Relaxed structures from a DFT study of the aqueous equilibrium C6H19N4⁺ ⇌ C6H18N4 + H⁺; ligand, in any protonation state: triethylenetetramine

They can include metastable forms and fragments. Learned potentials proposed many of the starting structures.

A dissolved species (6 C, 19 H and 4 N atoms, charge +1, singlet), relaxed in B3LYP-D4 in a continuum of water:
29
pbc="F F F"
N 0.957 -0.233 -1.507
C 2.123 0.652 -1.354
C 2.509 0.821 0.115
N 1.463 1.492 0.893
C 0.921 0.79 2.048
C 0.081 -0.426 1.667
N -0.882 -0.099 0.578
C -1.93 -1.133 0.354
C -2.98 -0.687 -0.663
N -2.527 -0.476 -2.034
H 0.587 -0.175 -2.457
H 1.239 -1.208 -1.375
H 3 0.284 -1.919
H 1.859 1.639 -1.768
H 2.731 -0.171 0.549
H 3.452 1.394 0.162
H 1.759 2.425 1.168
H 0.284 1.502 2.597
H 1.695 0.433 2.758
H -0.48 -0.787 2.54
H 0.702 -1.253 1.294
H -0.28 0.006 -0.311
H -1.415 -2.046 0.021
H -2.41 -1.339 1.322
H -3.765 -1.46 -0.66
H -3.455 0.242 -0.303
H -2.038 -1.301 -2.387
H -1.872 0.306 -2.095
H -1.327 0.808 0.769

A dissolved species (6 C, 19 H and 4 N atoms, charge +1, singlet), relaxed in B3LYP-D4 in a continuum of water:
29
pbc="F F F"
N 1.019 -0.523 -1.798
C 2.218 0.296 -1.553
C 2.591 0.305 -0.071
N 1.568 0.963 0.747
C 1.02 0.236 1.881
C 0.155 -0.951 1.459
N -0.774 -0.616 0.341
C -1.728 0.499 0.581
C -2.677 0.698 -0.602
N -3.606 -0.391 -0.89
H 0.629 -0.325 -2.721
H 1.269 -1.515 -1.805
H 3.085 -0.052 -2.146
H 1.999 1.328 -1.871
H 2.737 -0.735 0.271
H 3.568 0.805 0.043
H 1.878 1.885 1.042
H 0.415 0.943 2.467
H 1.79 -0.168 2.571
H -0.436 -1.315 2.311
H 0.774 -1.782 1.093
H -1.305 -1.467 0.12
H -2.288 0.271 1.501
H -1.139 1.41 0.741
H -3.255 1.612 -0.39
H -2.086 0.905 -1.509
H -4.133 -0.656 -0.055
H -3.126 -1.227 -1.226
H -0.163 -0.432 -0.531

A dissolved species (6 C, 19 H and 4 N atoms, charge +1, singlet), relaxed in B3LYP-D4 in a continuum of water:
29
pbc="F F F"
N -0.352 3.529 1.029
C -0.681 3.045 -0.313
C 0.052 1.738 -0.59
N -0.235 0.729 0.47
C -1.524 -0.012 0.323
C -1.383 -1.26 -0.545
N -0.714 -2.377 0.122
C 0.566 -2.858 -0.399
C 1.789 -2.345 0.358
N 1.976 -0.897 0.188
H -1 4.262 1.32
H 0.585 3.937 1.049
H -1.769 2.883 -0.365
H -0.423 3.752 -1.122
H 1.14 1.902 -0.583
H -0.225 1.315 -1.564
H 0.599 0.038 0.484
H -1.858 -0.294 1.331
H -2.266 0.676 -0.104
H -0.865 -1.001 -1.487
H -2.405 -1.558 -0.829
H -1.36 -3.154 0.216
H 0.679 -2.612 -1.474
H 0.575 -3.957 -0.328
H 1.658 -2.55 1.433
H 2.676 -2.914 0.02
H 2.746 -0.566 0.773
H 2.247 -0.691 -0.777
H -0.227 1.243 1.363

A dissolved species (6 C, 19 H and 4 N atoms, charge +1, singlet), relaxed in B3LYP-D4 in a continuum of water:
29
pbc="F F F"
N 0.594 2.34 -1.603
C -0.828 2.105 -1.87
C -1.267 0.713 -1.43
N -1.118 0.525 0.015
C -1.574 -0.773 0.528
C -0.756 -1.962 0.004
N 0.686 -1.747 -0.031
C 1.43 -1.776 1.221
C 1.353 -0.467 2.014
N 1.395 0.703 1.099
H 1.165 1.704 -2.163
H 0.854 3.284 -1.893
H -1.414 2.861 -1.318
H -1.097 2.217 -2.939
H -2.315 0.549 -1.751
H -0.653 -0.041 -1.947
H -1.64 1.261 0.495
H -2.635 -0.963 0.273
H -1.518 -0.726 1.626
H -1.066 -2.184 -1.029
H -1.038 -2.845 0.615
H 1.107 -2.402 -0.684
H 2.484 -1.962 0.963
H 1.112 -2.594 1.9
H 0.421 -0.382 2.587
H 2.192 -0.405 2.721
H 0.464 0.73 0.532
H 2.182 0.655 0.444
H 1.479 1.583 1.618

A dissolved species with 12 outer waters (6 C, 43 H, 4 N and 12 O atoms, charge +1, singlet), relaxed in B3LYP-D4 in a continuum of water:
65
pbc="F F F"
N 1.945 -1.609 -1.021
C 3.071 -0.664 -0.998
C 3.472 -0.301 0.43
N 2.396 0.409 1.148
C 1.895 -0.209 2.379
C 1.211 -1.556 2.178
N 0.164 -1.497 1.124
C -0.657 -2.732 0.993
C -1.945 -2.463 0.219
N -1.792 -1.942 -1.142
H 1.541 -1.661 -1.955
H 2.279 -2.552 -0.808
H 3.957 -1.06 -1.527
H 2.762 0.25 -1.528
H 3.763 -1.215 0.976
H 4.37 0.336 0.389
H 2.725 1.347 1.39
H 1.178 0.495 2.828
H 2.699 -0.372 3.124
H 0.742 -1.871 3.121
H 1.925 -2.337 1.878
H 0.7 -1.356 0.208
H -0.034 -3.492 0.499
H -0.906 -3.089 2.002
H -2.507 -3.408 0.168
H -2.564 -1.757 0.793
H -1.363 -2.634 -1.757
H -1.192 -1.115 -1.172
H -0.462 -0.679 1.284
O 0.546 -4.301 -2.657
H 0.398 -3.42 -3.074
H 0.447 -4.142 -1.706
O 1.098 4.001 0.114
H 1.153 4.533 -0.694
H 0.801 3.088 -0.165
O 0.4 1.477 -0.406
H -0.404 1.3 0.14
H 1.137 1.019 0.112
O -1.06 2.429 3.467
H -0.26 2.065 3.875
H -0.776 3.293 3.072
O -4.024 -0.654 -1.844
H -3.221 -1.254 -1.645
H -4.728 -1.228 -2.181
O -0.39 4.792 2.269
H 0.149 4.567 1.47
H 0.181 5.359 2.808
O -2.809 1.238 -3.399
H -3.06 2.106 -3.048
H -3.324 0.585 -2.864
O -1.574 0.78 1.337
H -1.472 1.379 2.116
H -2.532 0.755 1.099
O -0.146 0.577 -2.952
H 0.076 0.845 -2.027
H -1.083 0.851 -3.084
O -4.216 0.689 0.54
H -4.764 0.178 1.154
H -4.234 0.177 -0.307
O 3.292 3.353 1.681
H 3.042 3.612 2.581
H 2.543 3.657 1.118
O 0.121 -1.911 -4.016
H 0.018 -1.024 -3.583
H -0.695 -2.035 -4.524

A dissolved species with 12 outer waters (6 C, 43 H, 4 N and 12 O atoms, charge +1, singlet), relaxed in B3LYP-D4 in a continuum of water:
65
pbc="F F F"
N 1.281 -2.375 0.134
C 2.634 -1.817 0.263
C 2.87 -1.211 1.645
N 2.029 -0.026 1.898
C 1.08 -0.096 3.013
C 0.001 -1.163 2.877
N -0.723 -1.092 1.58
C -1.919 -1.975 1.525
C -2.713 -1.811 0.239
N -1.937 -2.17 -0.953
H 1.059 -2.556 -0.845
H 1.227 -3.277 0.612
H 3.416 -2.575 0.07
H 2.753 -1.03 -0.498
H 2.704 -1.98 2.42
H 3.931 -0.923 1.716
H 2.641 0.772 2.086
H 0.601 0.893 3.093
H 1.586 -0.289 3.979
H -0.727 -1.041 3.69
H 0.421 -2.176 2.95
H -0.017 -1.423 0.847
H -1.566 -3.011 1.641
H -2.558 -1.732 2.385
H -3.623 -2.428 0.351
H -3.044 -0.766 0.137
H -2.546 -2.156 -1.776
H -1.591 -3.129 -0.874
H -1.012 -0.113 1.38
O 0.881 1.315 -0.19
H 1.311 0.741 0.524
H -0.027 1.47 0.164
O -1.587 1.583 1.014
H -2.302 1.77 0.359
H -1.4 2.417 1.506
O 2.328 5.805 -0.618
H 1.534 6.3 -0.878
H 2.738 5.549 -1.459
O 1.718 3.649 1.013
H 1.926 4.39 0.397
H 1.478 2.872 0.45
O -3.334 -1.715 -3.92
H -3.001 -0.818 -3.705
H -2.529 -2.254 -4.085
O -0.706 3.868 2.288
H -0.561 3.763 3.24
H 0.198 3.856 1.884
O 3.712 2.544 2.548
H 4.527 2.537 2.025
H 3.051 3.009 1.978
O -0.198 -0.39 -2.048
H -0.772 -1.045 -1.532
H 0.259 0.179 -1.382
O -1.096 -3.363 -4.373
H -1.185 -4.147 -3.811
H -0.242 -2.947 -4.095
O -2.327 0.821 -3.13
H -2.087 1.435 -3.84
H -1.467 0.459 -2.777
O 1.207 -2.047 -3.627
H 0.78 -1.405 -2.999
H 1.816 -2.571 -3.085
O -3.488 1.984 -0.927
H -4.304 1.492 -0.751
H -3.111 1.573 -1.744

A dissolved species with 12 outer waters (6 C, 43 H, 4 N and 12 O atoms, charge +1, singlet), relaxed in B3LYP-D4 in a continuum of water:
65
pbc="F F F"
N 1.87 -1.158 0.231
C 3.126 -0.4 0.145
C 3.473 0.274 1.471
N 2.452 1.257 1.892
C 1.826 1.023 3.199
C 0.962 -0.231 3.254
N -0.014 -0.271 2.134
C -1.013 -1.368 2.231
C -2.055 -1.285 1.118
N -1.546 -1.451 -0.245
H 1.507 -1.349 -0.703
H 2.034 -2.066 0.669
H 3.978 -1.034 -0.161
H 3.008 0.372 -0.63
H 3.603 -0.495 2.252
H 4.448 0.776 1.363
H 2.881 2.181 1.924
H 1.202 1.902 3.426
H 2.573 0.934 4.011
H 0.408 -0.253 4.202
H 1.565 -1.148 3.19
H 0.573 -0.419 1.258
H -0.465 -2.321 2.192
H -1.505 -1.289 3.211
H -2.802 -2.07 1.313
H -2.583 -0.321 1.179
H -1.027 -2.328 -0.34
H -0.904 -0.699 -0.5
H -0.525 0.639 2.101
O -3.833 0.722 3.593
H -3.599 -0.218 3.64
H -4.611 0.746 3.014
O 2.689 3.436 -1.724
H 2.37 4.336 -1.888
H 2.01 3.021 -1.131
O -2.073 1.326 -2.656
H -2.63 0.528 -2.502
H -2.08 1.819 -1.806
O -2.187 -2.554 -4.216
H -2.526 -3.462 -4.209
H -2.694 -2.084 -3.507
O -3.321 -1.114 -2.206
H -2.705 -1.304 -1.407
H -4.23 -1.236 -1.894
O -1.749 2.724 -0.224
H -0.766 2.565 -0.197
H -1.854 3.676 -0.367
O 0.861 2.062 -0.235
H 1.369 1.706 0.556
H 0.775 1.316 -0.874
O -1.628 2.052 2.485
H -1.84 2.329 1.568
H -2.437 1.613 2.829
O 0.372 -2.372 -3.107
H -0.513 -2.463 -3.532
H 0.416 -1.426 -2.824
O 0.27 -3.989 -0.899
H 0.321 -3.427 -1.715
H -0.262 -4.754 -1.161
O 0.459 0.284 -2.34
H 1.091 0.747 -2.94
H -0.434 0.655 -2.548
O 2.29 1.718 -3.831
H 3.117 1.241 -4.001
H 2.512 2.377 -3.126

A dissolved species (6 C, 18 H and 4 N atoms, singlet), relaxed in B3LYP-D4 in a continuum of water:
28
pbc="F F F"
N -1.814 -0.19 2.04
C -1.385 -1.587 2.137
C -0.207 -1.971 1.239
N -0.558 -1.845 -0.172
C 0.559 -1.915 -1.112
C 1.394 -0.635 -1.103
N 0.556 0.535 -1.329
C 1.22 1.802 -1.052
C 0.265 2.993 -1.15
N -0.828 3.02 -0.173
H -2.003 0.038 1.062
H -1.051 0.427 2.326
H -1.118 -1.802 3.185
H -2.247 -2.235 1.896
H 0.137 -2.995 1.498
H 0.635 -1.293 1.456
H -1.258 -2.545 -0.414
H 0.135 -2.062 -2.119
H 1.233 -2.774 -0.911
H 1.948 -0.557 -0.142
H 2.163 -0.705 -1.893
H -0.263 0.433 -0.727
H 2.04 1.943 -1.778
H 1.691 1.806 -0.042
H 0.857 3.916 -1.033
H -0.176 3.024 -2.16
H -1.464 2.233 -0.306
H -0.46 2.94 0.777

A dissolved species (6 C, 18 H and 4 N atoms, singlet), relaxed in B3LYP-D4 in a continuum of water:
28
pbc="F F F"
N -2.53 3.155 -1.14
C -2.722 1.714 -1.322
C -2.105 0.824 -0.237
N -0.66 0.986 -0.119
C 0.117 0.367 -1.186
C 1.604 0.343 -0.837
N 1.87 -0.339 0.427
C 1.8 -1.796 0.375
C 1.941 -2.412 1.767
N 0.87 -2.085 2.712
H -2.96 3.453 -0.262
H -1.532 3.351 -1.037
H -2.312 1.432 -2.307
H -3.803 1.505 -1.368
H -2.556 1.086 0.735
H -2.387 -0.231 -0.453
H -0.337 0.596 0.767
H -0.009 0.931 -2.125
H -0.237 -0.666 -1.398
H 2.153 -0.116 -1.687
H 1.964 1.38 -0.74
H 2.785 -0.058 0.779
H 2.576 -2.228 -0.296
H 0.824 -2.089 -0.047
H 2.903 -2.09 2.206
H 1.997 -3.508 1.664
H -0.023 -2.434 2.356
H 0.769 -1.071 2.774

A dissolved species (6 C, 18 H and 4 N atoms, singlet), relaxed in B3LYP-D4 in a continuum of water:
28
pbc="F F F"
N -2.541 3.053 -1.469
C -2.728 1.603 -1.55
C -2.14 0.796 -0.387
N -0.698 0.966 -0.247
C 0.104 0.267 -1.243
C 1.583 0.276 -0.861
N 1.821 -0.305 0.459
C 1.768 -1.764 0.511
C 1.888 -2.271 1.942
N 0.74 -1.86 2.755
H -2.993 3.414 -0.626
H -1.546 3.258 -1.354
H -2.294 1.25 -2.5
H -3.809 1.389 -1.608
H -2.614 1.129 0.552
H -2.418 -0.272 -0.531
H -0.397 0.646 0.674
H -0.002 0.754 -2.227
H -0.244 -0.781 -1.381
H 2.153 -0.245 -1.659
H 1.938 1.319 -0.836
H 2.725 0.01 0.811
H 2.563 -2.232 -0.108
H 0.803 -2.097 0.094
H 2.857 -1.923 2.36
H 1.932 -3.373 1.923
H 0.688 -0.841 2.782
H 0.861 -2.168 3.722

A dissolved species (6 C, 18 H and 4 N atoms, singlet), relaxed in B3LYP-D4 in a continuum of water:
28
pbc="F F F"
N -0.787 -0.649 -2.676
C -0.132 -1.874 -2.208
C 1.357 -1.636 -1.959
N 1.592 -0.599 -0.956
C 1.406 -1.017 0.428
C 1.422 0.184 1.381
N 0.393 1.196 1.151
C -0.984 0.731 1.282
C -1.978 1.89 1.178
N -1.885 2.908 2.226
H -0.634 0.09 -1.987
H -1.797 -0.786 -2.735
H -0.597 -2.28 -1.287
H -0.235 -2.656 -2.979
H 1.826 -1.306 -2.9
H 1.826 -2.605 -1.681
H 2.527 -0.212 -1.074
H 2.179 -1.745 0.758
H 0.44 -1.538 0.511
H 2.406 0.68 1.312
H 1.325 -0.187 2.415
H 0.523 1.592 0.218
H -1.261 -0.03 0.522
H -1.09 0.243 2.268
H -3 1.477 1.179
H -1.843 2.384 0.199
H -2.072 2.485 3.138
H -0.927 3.26 2.275

A dissolved species with 12 outer waters (6 C, 42 H, 4 N and 12 O atoms, singlet), relaxed in B3LYP-D4 in a continuum of water:
64
pbc="F F F"
N -0.719 -2.461 1.3
C -0.441 -3.876 1.021
C 0.972 -4.152 0.509
N 1.159 -3.641 -0.856
C 2.559 -3.471 -1.273
C 3.257 -2.315 -0.557
N 2.494 -1.075 -0.69
C 3.002 0.044 0.105
C 2.193 1.317 -0.153
N 0.746 1.185 0.048
H -0.466 -1.886 0.494
H -0.141 -2.132 2.075
H -0.608 -4.447 1.948
H -1.177 -4.24 0.284
H 1.184 -5.237 0.565
H 1.69 -3.654 1.179
H 0.719 -4.3 -1.5
H 2.554 -3.277 -2.357
H 3.154 -4.39 -1.105
H 3.422 -2.564 0.51
H 4.254 -2.177 -1.004
H 1.542 -1.277 -0.38
H 4.054 0.225 -0.169
H 2.985 -0.199 1.187
H 2.566 2.111 0.513
H 2.362 1.659 -1.187
H 0.339 0.525 -0.617
H 0.524 0.841 0.989
O -1.034 4.334 -2.769
H -1.973 4.026 -2.784
H -0.581 3.79 -3.431
O -0.665 3.445 -0.14
H -0.659 3.773 -1.068
H -0.082 2.604 -0.114
O -2.753 -0.482 -1.081
H -2.988 -0.959 -0.255
H -1.923 -0.907 -1.405
O 1.087 2.937 3.501
H 1.019 3.23 4.421
H 0.758 3.7 2.962
O -3.046 2.097 -0.207
H -2.177 2.571 -0.149
H -2.842 1.201 -0.577
O -3.652 3.5 -2.507
H -3.963 2.877 -3.181
H -3.536 2.956 -1.688
O 1.747 -0.395 -3.215
H 1.718 0.573 -3.238
H 2.122 -0.62 -2.299
O -0.251 0.553 2.946
H -1.198 0.747 2.763
H 0.158 1.418 3.172
O -2.982 0.928 2.379
H -3.171 -0.004 2.121
H -3.051 1.421 1.531
O -3.256 -1.654 1.423
H -2.312 -2.049 1.463
H -3.873 -2.371 1.633
O 0.207 4.972 1.888
H -0.145 4.466 1.105
H -0.563 5.426 2.262
O -0.513 -1.722 -2.134
H 0.148 -1.166 -2.6
H 0.045 -2.354 -1.606

A dissolved species with 12 outer waters (6 C, 42 H, 4 N and 12 O atoms, singlet), relaxed in B3LYP-D4 in a continuum of water:
64
pbc="F F F"
N 0.305 -1.376 1.009
C 0.278 -2.689 0.353
C 0.719 -2.66 -1.112
N -0.264 -1.966 -1.955
C 0.222 -1.538 -3.275
C 1.289 -0.445 -3.202
N 0.863 0.666 -2.35
C 1.907 1.655 -2.078
C 1.449 2.681 -1.039
N 1.025 2.098 0.243
H -0.237 -0.708 0.459
H 1.265 -1.015 1.035
H 0.937 -3.37 0.913
H -0.743 -3.101 0.423
H 0.893 -3.695 -1.469
H 1.686 -2.137 -1.174
H -1.05 -2.607 -2.101
H -0.651 -1.161 -3.832
H 0.64 -2.383 -3.855
H 2.247 -0.867 -2.84
H 1.478 -0.07 -4.221
H 0.574 0.261 -1.459
H 2.161 2.176 -3.016
H 2.833 1.161 -1.72
H 2.282 3.377 -0.85
H 0.613 3.278 -1.436
H 0.134 1.609 0.142
H 1.709 1.403 0.559
O -1.519 1.793 -2.969
H -1.801 1.494 -3.846
H -0.594 1.394 -2.833
O -4.264 -1.903 -1.336
H -3.555 -1.215 -1.295
H -4.575 -1.968 -0.404
O 0.55 1.424 4.238
H -0.006 0.696 3.872
H 0.466 2.179 3.615
O 3.127 -0.101 1.199
H 3.224 0.31 2.096
H 3.98 -0.522 1.016
O 3.449 3.82 2.974
H 3.612 4.392 3.738
H 2.472 3.868 2.818
O -2.648 -3.996 -2.062
H -2.947 -4.295 -2.933
H -3.284 -3.281 -1.807
O -2.159 -0.155 -1.06
H -2.083 0.595 -1.692
H -1.411 -0.773 -1.321
O -4.872 -1.858 1.4
H -5.741 -1.488 1.617
H -4.231 -1.11 1.533
O -0.952 -0.684 3.242
H -0.428 -1.077 2.45
H -1.125 -1.418 3.849
O 3.236 1.104 3.646
H 2.283 1.123 3.91
H 3.431 2.048 3.444
O 0.775 3.575 2.452
H 0.834 3.083 1.554
H 0.155 4.308 2.325
O -3.023 0.137 1.565
H -2.315 -0.143 2.19
H -2.626 0.067 0.665

A dissolved species with 12 outer waters (6 C, 42 H, 4 N and 12 O atoms, singlet), relaxed in B3LYP-D4 in a continuum of water:
64
pbc="F F F"
N 0.725 -0.253 2.362
C 0.132 -1.587 2.535
C 0.742 -2.67 1.646
N 0.384 -2.497 0.226
C 1.426 -2.897 -0.735
C 2.543 -1.864 -0.848
N 2.02 -0.577 -1.307
C 2.932 0.554 -1.132
C 2.231 1.88 -1.429
N 1.137 2.233 -0.512
H 0.752 -0.005 1.373
H 1.696 -0.256 2.682
H 0.249 -1.876 3.591
H -0.951 -1.516 2.341
H 0.424 -3.664 2.01
H 1.838 -2.631 1.749
H -0.448 -3.056 0.037
H 0.942 -3.019 -1.716
H 1.874 -3.873 -0.467
H 3.057 -1.755 0.127
H 3.299 -2.23 -1.564
H 1.172 -0.395 -0.773
H 3.784 0.435 -1.822
H 3.348 0.578 -0.104
H 2.975 2.691 -1.397
H 1.826 1.855 -2.453
H 0.463 1.468 -0.418
H 1.496 2.425 0.425
O -0.687 -2.755 -3.976
H -0.998 -2.801 -4.893
H -0.093 -1.956 -3.946
O -2.599 1.081 1.277
H -2.761 1.881 0.722
H -2.039 1.372 2.033
O -2.726 -2.069 -2.162
H -2.045 -2.326 -2.823
H -2.26 -1.428 -1.581
O -3.969 1.42 -2.613
H -4.301 0.565 -2.298
H -3.016 1.258 -2.816
O -3.134 3.13 -0.519
H -2.286 3.421 -0.924
H -3.537 2.556 -1.209
O -0.713 3.701 -1.768
H -0.388 4.524 -2.162
H 0.059 3.298 -1.244
O -0.9 1.558 3.436
H -0.463 2.423 3.459
H -0.206 0.906 3.045
O -1.228 1.154 -2.898
H -1.14 0.65 -2.051
H -1.007 2.08 -2.658
O 0.873 -0.541 -3.799
H 0.18 0.135 -3.637
H 1.347 -0.596 -2.907
O 1.626 -0.693 5.924
H 0.713 -0.317 5.922
H 2.206 0.078 5.841
O -0.969 0.288 5.857
H -1.17 0.91 6.571
H -0.999 0.826 5.025
O -1.191 -0.319 -0.594
H -1.652 0.124 0.161
H -0.602 -1.033 -0.222
